Relaxed surfaces of OsMn4Pd27 (Pm-3m)

Miller indices refer to the conventional cell with roughly a = 7.8 Å. A slab's termination, or an adsorbate's site, needn't be the most stable one. Unless it was free, the lattice is the bulk crystal's, which may come from another functional.

A (111) slab (12 Mn, 3 Os and 81 Pd atoms, net moment 8.6 μB), relaxed in r2SCAN with the first 32 atoms held:
96
Lattice="11.0297 0 0 5.5146 9.5522 0 0 0 25.6714" pbc="T T F"
Pd 1.382 0.798 11.703
Pd 4.154 0.827 11.698
Pd 6.876 0.827 11.698
Pd 9.648 0.798 11.703
Pd 2.793 3.184 11.698
Os 5.515 3.184 11.698
Pd 8.237 3.185 11.698
Pd 11.03 3.184 11.698
Pd 4.154 5.542 11.698
Pd 6.876 5.542 11.698
Pd 9.648 5.571 11.693
Pd 12.412 5.571 11.693
Pd 5.515 7.957 11.703
Pd 8.272 7.96 11.698
Pd 11.03 7.964 11.693
Pd 13.787 7.96 11.698
Mn 2.758 1.592 13.95
Pd 5.515 1.613 13.921
Mn 8.273 1.592 13.95
Pd 4.154 3.97 13.921
Pd 6.876 3.97 13.921
Pd 9.648 3.975 13.949
Pd 12.412 3.975 13.95
Mn 5.515 6.368 13.95
Pd 8.266 6.368 13.949
Mn 11.03 6.368 13.95
Pd 13.794 6.368 13.95
Pd 9.648 8.762 13.95
Pd 12.412 8.762 13.95
Pd 11.031 1.572 13.978
Pd 6.876 8.767 13.978
Pd 15.184 8.767 13.978
Pd 2.763 1.595 7.222
Pd 5.513 1.574 7.212
Pd 8.262 1.595 7.222
Pd 11.027 1.593 7.206
Pd 4.12 3.987 7.212
Pd 6.904 3.986 7.211
Pd 9.671 4.031 7.166
Pd 12.384 4.031 7.168
Pd 5.512 6.358 7.222
Pd 8.326 6.36 7.166
Pd 13.729 6.362 7.167
Pd 9.682 8.71 7.168
Pd 12.374 8.71 7.167
Pd 6.893 8.754 7.206
Pd 15.163 8.754 7.207
Os 11.028 6.367 7.366
Mn -0.001 -0.001 9.395
Mn 8.27 4.775 9.379
Pd 11.028 4.771 9.446
Mn 13.783 4.777 9.384
Pd 9.645 7.165 9.446
Pd 12.412 7.166 9.444
Mn 11.029 9.548 9.384
Pd 2.765 0 9.456
Pd 8.264 0 9.457
Pd 1.382 2.394 9.456
Pd 4.149 2.396 9.489
Pd 6.88 2.396 9.489
Pd 9.647 2.395 9.456
Pd 5.514 4.761 9.489
Pd 4.131 7.157 9.457
Pd 6.897 7.157 9.456
Os 0.003 0.002 16.21
Pd 2.724 0.001 16.201
Pd 5.517 0 16.188
Pd 8.308 0 16.201
Pd 1.363 2.359 16.201
Pd 4.136 2.388 16.184
Pd 6.898 2.387 16.184
Pd 9.671 2.359 16.202
Pd 2.758 4.778 16.188
Pd 5.516 4.78 16.184
Pd 8.275 4.778 16.189
Pd 11.031 4.774 16.205
Pd 4.154 7.195 16.201
Pd 6.878 7.196 16.202
Pd 9.65 7.167 16.205
Pd 12.412 7.167 16.205
Pd 1.356 0.783 18.439
Pd 4.14 0.793 18.442
Pd 6.895 0.792 18.447
Pd 9.679 0.783 18.437
Pd 2.757 3.189 18.442
Mn 5.523 3.189 18.394
Pd 8.281 3.19 18.443
Mn 11.038 3.206 18.427
Pd 4.133 5.576 18.447
Pd 6.903 5.577 18.443
Pd 5.517 7.991 18.437
Mn 8.295 7.956 18.427
Mn 13.779 7.956 18.427
Pd 9.652 5.573 18.476
Pd 12.413 5.574 18.473
Pd 11.034 7.964 18.473

A (100) slab (8 Mn, 2 Os and 54 Pd atoms, net moment 5.1 μB), relaxed in r2SCAN with the first 32 atoms held:
64
Lattice="7.7994 0 0 0 7.7994 0 0 0 28.0238" pbc="T T F"
Pd 1.925 0 11.06
Pd 5.875 0 11.06
Pd 0 1.925 11.06
Pd 3.9 1.945 11.081
Pd 1.945 3.9 11.081
Pd 5.854 3.9 11.081
Pd 0 5.875 11.06
Pd 3.9 5.854 11.081
Mn 0 0 13.035
Pd 3.9 0 13.035
Pd 1.946 1.946 13.035
Pd 5.854 1.946 13.035
Pd 0 3.9 13.035
Mn 3.9 3.9 13.035
Pd 1.946 5.854 13.035
Pd 5.854 5.854 13.035
Pd 1.925 0 15.009
Pd 5.875 0 15.009
Pd 0 1.925 15.009
Pd 3.9 1.945 14.989
Pd 1.945 3.9 14.989
Pd 5.854 3.9 14.989
Pd 0 5.875 15.009
Pd 3.9 5.854 14.989
Os 0 0 16.934
Mn 3.9 0 16.934
Pd 1.925 1.925 16.934
Pd 5.875 1.925 16.934
Mn 0 3.9 16.934
Pd 3.9 3.9 16.934
Pd 1.925 5.875 16.934
Pd 5.875 5.875 16.934
Pd 1.928 0 7.233
Pd 5.872 0 7.233
Pd 0 1.928 7.233
Pd 3.9 1.941 7.238
Pd 1.941 3.9 7.238
Pd 5.859 3.9 7.238
Pd 0 5.872 7.233
Pd 3.9 5.859 7.238
Os 0 0 9.134
Mn 3.9 0 9.09
Pd 1.928 1.928 9.141
Pd 5.871 1.928 9.141
Mn 0 3.9 9.09
Pd 1.928 5.871 9.141
Pd 5.871 5.871 9.141
Pd 3.9 3.9 9.156
Pd 1.931 0 18.86
Pd 5.868 0 18.86
Pd 0 1.931 18.86
Pd 3.9 1.945 18.88
Pd 1.945 3.9 18.88
Pd 5.854 3.9 18.88
Pd 0 5.868 18.86
Pd 3.9 5.854 18.88
Mn 3.9 3.9 20.747
Mn 0 0 20.769
Pd 3.9 0 20.795
Pd 1.941 1.941 20.832
Pd 5.858 1.941 20.832
Pd 0 3.9 20.795
Pd 1.941 5.858 20.832
Pd 5.858 5.858 20.832

A (110) slab (8 Mn, 2 Os and 54 Pd atoms, net moment 3.5 μB), relaxed in r2SCAN with the first 32 atoms held:
64
Lattice="7.7994 0 0 0 11.0297 0 0 0 24.0693" pbc="T T F"
Pd 0 0 9.983
Mn 3.9 0 9.983
Pd 0 2.792 9.982
Pd 3.9 2.763 9.983
Os 0 5.515 9.983
Mn 3.9 5.515 9.983
Pd 0 8.237 9.983
Pd 3.9 8.266 9.983
Pd 1.925 4.153 11.344
Pd 5.875 4.153 11.344
Pd 1.925 6.876 11.344
Pd 5.875 6.876 11.344
Pd 1.945 1.381 11.364
Pd 5.854 1.381 11.364
Pd 1.946 9.648 11.364
Pd 5.854 9.648 11.364
Pd 3.9 -0.001 12.746
Mn 0 2.757 12.74
Pd 3.9 2.757 12.74
Pd 0 5.515 12.705
Pd 3.9 5.514 12.734
Mn 0 8.272 12.74
Pd 3.9 8.272 12.74
Pd 0 -0.001 12.775
Pd 1.925 1.36 14.137
Pd 5.875 1.36 14.137
Pd 1.945 4.132 14.116
Pd 5.854 4.132 14.116
Pd 1.946 6.896 14.116
Pd 5.854 6.896 14.116
Pd 1.925 9.668 14.136
Pd 5.875 9.668 14.136
Pd 0 0.005 7.254
Mn 0 2.751 7.334
Pd 3.9 2.777 7.314
Pd 0 5.52 7.326
Mn 0 8.298 7.337
Pd 3.9 8.266 7.314
Pd 3.9 0.006 7.369
Pd 3.9 5.521 7.365
Pd 1.921 1.391 8.555
Pd 5.879 1.391 8.555
Pd 1.915 4.142 8.584
Pd 5.885 4.142 8.584
Pd 1.915 6.894 8.583
Pd 5.884 6.894 8.583
Pd 1.921 9.645 8.556
Pd 5.878 9.645 8.556
Os 0 0.001 15.454
Pd 3.9 2.71 15.545
Pd 0 2.756 15.481
Pd 0 5.513 15.527
Pd 0 8.271 15.481
Pd 3.9 8.319 15.546
Mn 3.9 5.512 15.551
Mn 3.9 11.028 15.608
Pd 1.85 1.336 16.807
Pd 5.95 1.336 16.807
Pd 1.984 4.145 16.799
Pd 5.816 4.145 16.799
Pd 1.982 6.884 16.798
Pd 5.817 6.884 16.798
Pd 1.849 9.693 16.806
Pd 5.95 9.693 16.806

A (210) slab (12 Mn, 3 Os and 81 Pd atoms, net moment 2.4 μB), relaxed in r2SCAN with the first 48 atoms held:
96
Lattice="7.7994 0 0 0 17.4399 0 0 0 25.7096" pbc="T T F"
Pd 1.946 3.491 10.67
Pd 5.854 3.491 10.67
Pd 0 7.836 10.705
Pd 3.9 7.845 10.678
Pd 1.925 12.23 10.661
Pd 5.875 12.23 10.661
Pd 0 16.534 10.661
Pd 3.9 16.561 10.67
Pd 0 1.743 11.544
Mn 3.9 1.743 11.544
Mn 0 10.463 11.544
Pd 3.9 10.463 11.544
Pd 1.925 14.812 11.522
Pd 5.875 14.812 11.522
Pd 1.925 6.114 11.566
Pd 5.875 6.114 11.566
Pd 0 4.393 12.427
Pd 3.9 4.365 12.418
Pd 1.925 8.697 12.427
Pd 5.875 8.697 12.427
Pd 0 13.091 12.383
Pd 3.9 13.081 12.41
Pd 1.946 17.436 12.418
Pd 5.854 17.436 12.418
Pd 1.945 2.617 13.292
Pd 5.854 2.617 13.292
Os 0 6.975 13.288
Mn 3.9 6.975 13.288
Pd 1.945 11.333 13.284
Pd 5.854 11.333 13.284
Mn 0 15.695 13.288
Pd 3.9 15.695 13.288
Pd 1.925 5.254 14.149
Pd 5.875 5.254 14.149
Pd 0 9.558 14.149
Pd 0 0.86 14.193
Pd 3.9 0.869 14.166
Pd 3.9 9.585 14.158
Pd 1.946 13.955 14.158
Pd 5.854 13.955 14.158
Mn 0 3.487 15.032
Pd 3.9 3.487 15.032
Pd 1.925 7.836 15.01
Pd 5.875 7.836 15.01
Pd 0 12.207 15.032
Mn 3.9 12.207 15.032
Pd 1.925 16.578 15.054
Pd 5.875 16.578 15.054
Pd 0 14.777 7.342
Pd 3.9 14.802 7.346
Pd 1.946 13.089 8.126
Pd 5.853 13.089 8.126
Pd 3.9 17.438 8.143
Mn 0 17.401 8.17
Pd 1.932 15.716 8.922
Pd 5.868 15.716 8.922
Pd 0 2.624 8.983
Pd 1.914 6.906 9.03
Pd 5.885 6.906 9.03
Pd 3.9 11.344 8.971
Pd 0 11.385 8.963
Pd 3.9 2.583 9.053
Pd 1.918 0.887 9.755
Pd 5.882 0.887 9.755
Mn 0 5.225 9.784
Pd 3.9 5.212 9.817
Pd 1.924 9.605 9.802
Pd 5.876 9.605 9.802
Mn 3.9 13.92 9.796
Os 0 13.952 9.825
Pd 1.946 1.727 15.907
Pd 5.853 1.727 15.907
Pd 0 6.102 15.851
Pd 3.9 6.113 15.854
Pd 1.94 10.448 15.945
Pd 5.859 10.448 15.945
Pd 0 14.823 15.891
Pd 3.9 14.842 15.96
Os 0 0.01 16.708
Mn 0 8.707 16.727
Pd 3.9 8.71 16.741
Pd 1.98 13.063 16.687
Pd 5.819 13.063 16.687
Pd 1.974 4.339 16.813
Pd 5.825 4.339 16.813
Mn 3.9 17.396 16.888
Pd 0 2.659 17.595
Pd 1.957 6.996 17.612
Pd 5.843 6.996 17.612
Pd 1.857 15.745 17.59
Pd 5.942 15.745 17.59
Pd 3.9 2.589 17.662
Mn 3.9 5.241 18.308
Pd 1.835 0.851 18.404
Pd 5.965 0.851 18.404
Pd 0 5.276 18.382
